Relaxed structures: I4/mmm In(101) on Cmcm YSi(010)

7 cells of In(101) on 4 of YSi(010), with [1-5-1] along [100]; the film is strained by +0.7% and −2.3% in the plane and +1.6% along its normal. The learned potential PET-MAD placed the film on the substrate, for up to three pairs of terminations. DFT then relaxed up to 6 Å on each side of the interface, with the rest of the substrate held and the rest of the film rigid, and the same atoms of each slab alone.

The interface (In35Si24Y24), relaxed in r2SCAN+rVV10:
83
Lattice="0 8.5524 0 -7.6737 -4.2762 0 0 0 40.32" pbc="T T F"
Y -4.804 0.006 6.779
Y -0.968 0.006 6.779
Y -4.804 4.282 6.779
Y -0.968 4.282 6.779
Si -6.722 -2.134 7.381
Si -6.722 2.142 7.381
Si -2.885 2.142 7.381
Si -2.885 6.419 7.381
Si -4.801 -2.136 8.958
Si -4.801 2.14 8.958
Si -0.965 2.14 8.958
Si -0.965 6.416 8.958
Y -6.717 0 9.665
Y -2.881 0 9.665
Y -6.717 4.276 9.665
Y -2.881 4.276 9.665
Y -4.796 -2.138 11.96
Y -4.796 2.138 11.96
Y -0.959 2.138 11.96
Y -0.959 6.414 11.96
Si -6.715 0 12.64
Si -2.878 0 12.64
Si -6.715 4.276 12.64
Si -2.878 4.276 12.64
Si -4.796 0 14.235
Si -0.959 0 14.235
Si -4.796 4.276 14.235
Si -0.959 4.276 14.235
Y -6.715 -2.138 14.915
Y -6.715 2.138 14.915
Y -2.878 2.138 14.915
Y -2.878 6.414 14.915
Y -4.795 -0.017 17.236
Y -0.953 -0.013 17.24
Y -4.801 4.272 17.238
Y -0.952 4.27 17.241
Si -6.718 -2.149 17.915
Si -6.705 2.125 17.919
Si -2.879 2.133 17.912
Si -2.879 6.4 17.897
Si -4.795 -2.155 19.462
Si -4.785 2.122 19.461
Si -0.972 2.134 19.458
Si -0.945 6.394 19.457
Y -2.857 -0.032 20.216
Y -2.896 4.28 20.236
Y -6.697 -0.042 20.262
Y -6.73 4.275 20.277
In -7.649 1.935 22.511
In -6.238 -2.062 22.763
In -3.099 6.356 22.822
In -1.167 0.429 22.926
In -4.513 0.608 22.871
In -4.836 3.65 22.884
In -1.532 3.45 22.953
In -7.421 -0.249 25.418
In -0.921 6.979 25.406
In -6.47 -3.372 25.503
In -4.223 -0.938 25.5
In -2.064 1.586 25.545
In -5.339 2.171 25.486
In -3.099 4.6 25.51
In -4.718 -2.383 28.187
In -2.525 0.06 28.187
In -5.814 0.671 28.187
In -0.333 2.504 28.187
In -3.621 3.115 28.187
In -6.91 3.726 28.187
In -1.429 5.558 28.187
In -6.205 -1.176 30.867
In -0.723 0.657 30.867
In -4.012 1.268 30.867
In -7.301 1.879 30.867
In -1.82 3.711 30.867
In -5.108 4.322 30.867
In -2.916 6.766 30.867
In -6.596 -3.017 33.597
In -4.404 -0.573 33.597
In -2.212 1.87 33.597
In -5.5 2.481 33.597
In -0.019 4.314 33.597
In -3.308 4.925 33.597
In -1.115 7.368 33.597

The strained slab of I4/mmm In(101) alone (In35), relaxed in r2SCAN+rVV10:
35
Lattice="0 8.5524 0 -7.6737 -4.2762 0 0 0 24" pbc="T T F"
In -6.373 -1.774 6.649
In -0.891 0.058 6.649
In -4.179 0.669 6.648
In -7.468 1.28 6.649
In -1.987 3.113 6.649
In -5.276 3.724 6.649
In -3.083 6.167 6.649
In -6.736 -3.521 9.333
In -4.543 -1.077 9.333
In -2.35 1.366 9.333
In -5.639 1.977 9.333
In -0.159 3.81 9.333
In -3.447 4.421 9.333
In -1.254 6.864 9.333
In -2.723 -0.447 11.984
In -6.011 0.164 11.984
In -0.53 1.997 11.984
In -3.819 2.607 11.984
In -7.108 3.218 11.984
In -1.626 5.051 11.984
In -4.915 5.662 11.984
In -6.402 -1.683 14.664
In -0.921 0.15 14.664
In -4.21 0.76 14.664
In -7.498 1.371 14.664
In -2.017 3.204 14.664
In -5.306 3.815 14.664
In -3.113 6.258 14.664
In -6.794 -3.524 17.394
In -4.601 -1.081 17.394
In -2.409 1.363 17.394
In -5.698 1.974 17.394
In -0.217 3.807 17.394
In -3.505 4.417 17.394
In -1.313 6.861 17.394
